Ta2Au3 (P4/nmm)

Ta2Au3 was derived from Ti2Au3 (P4/nmm; itself a constructed crystal) by replacing Ti by Ta.

Our DFT code relaxed the cell in r2SCAN, with our DFT code's soft PAW datasets, plane waves to 500 eV, Gaussian smearing of 0.1 eV. A copy was also relaxed with the hybrid HSE06 (our DFT code) and the machine-learned potential MACE-MPA-0.

Computing times, on virtual CPUs of a shared Intel Xeon server
Method | k-points | One run
r2SCAN (our DFT code) | 10×10×2 | 2.7 min on 1 CPU
r2SCAN (our DFT code, second run) | 10×10×2 | 96 s on 1 CPU
HSE06 (our DFT code) | 10×10×2 | 1.9 min on 8 CPUs
MACE-MPA-0 | n/a | under 1 s on 1 CPU
One run is the wall time to compute the 10-atom cell from scratch, at fixed geometry with those k-points, plus any analysis of its bands, orbitals and charges, which differs between methods.

A machine-learned potential finds that this structure, once disturbed, distorts and gains at least 27 meV per atom. HSE06 tends to make a metal's bands too wide and its moments too large, so a GGA is often nearer to measurement. The density of states is a broadened average over interpolated bands, and can be 20% or more from the value at the Fermi level itself.

{"space_group": "P4/nmm (No. 129, origin choice 1)", "abc_angstrom": [3.431, 3.431, 14.776], "angles": [90, 90, 90], "sites": [["Ta", "2c", 0.5, 0, 0.0497], ["Ta", "2c", 0, 0.5, 0.3507], ["Au", "2c", 0.5, 0, 0.2515], ["Au", "2c", 0.5, 0, 0.4513], ["Au", "2c", 0, 0.5, 0.1534]]}

Formation energy (eV/atom): r2SCAN gives −0.030, HSE06 gives −0.014, MACE-MPA-0 gives −0.023
Volume per atom (Å³): r2SCAN gives 17.39, HSE06 gives 17.36, MACE-MPA-0 gives 17.57
Density of states at E_F (states/eV per atom): r2SCAN gives 0.64, HSE06 gives 0.49
Highest phonon at Γ (cm⁻¹): r2SCAN gives 162, MACE-MPA-0 gives 142

It has no band gap in r2SCAN, and the states at the Fermi level are mainly Ta d. It has none in HSE06 either. Local-orbital vdW-DF2 in the program SIESTA disagrees on the volume per atom, giving 19.30 Å³. The force field EAM has no result, as it relaxes the crystal to another structure.

At 0 K, r2SCAN finds no imaginary vibration at the zone centre, though PBEsol in our DFT code finds it unstable against strain.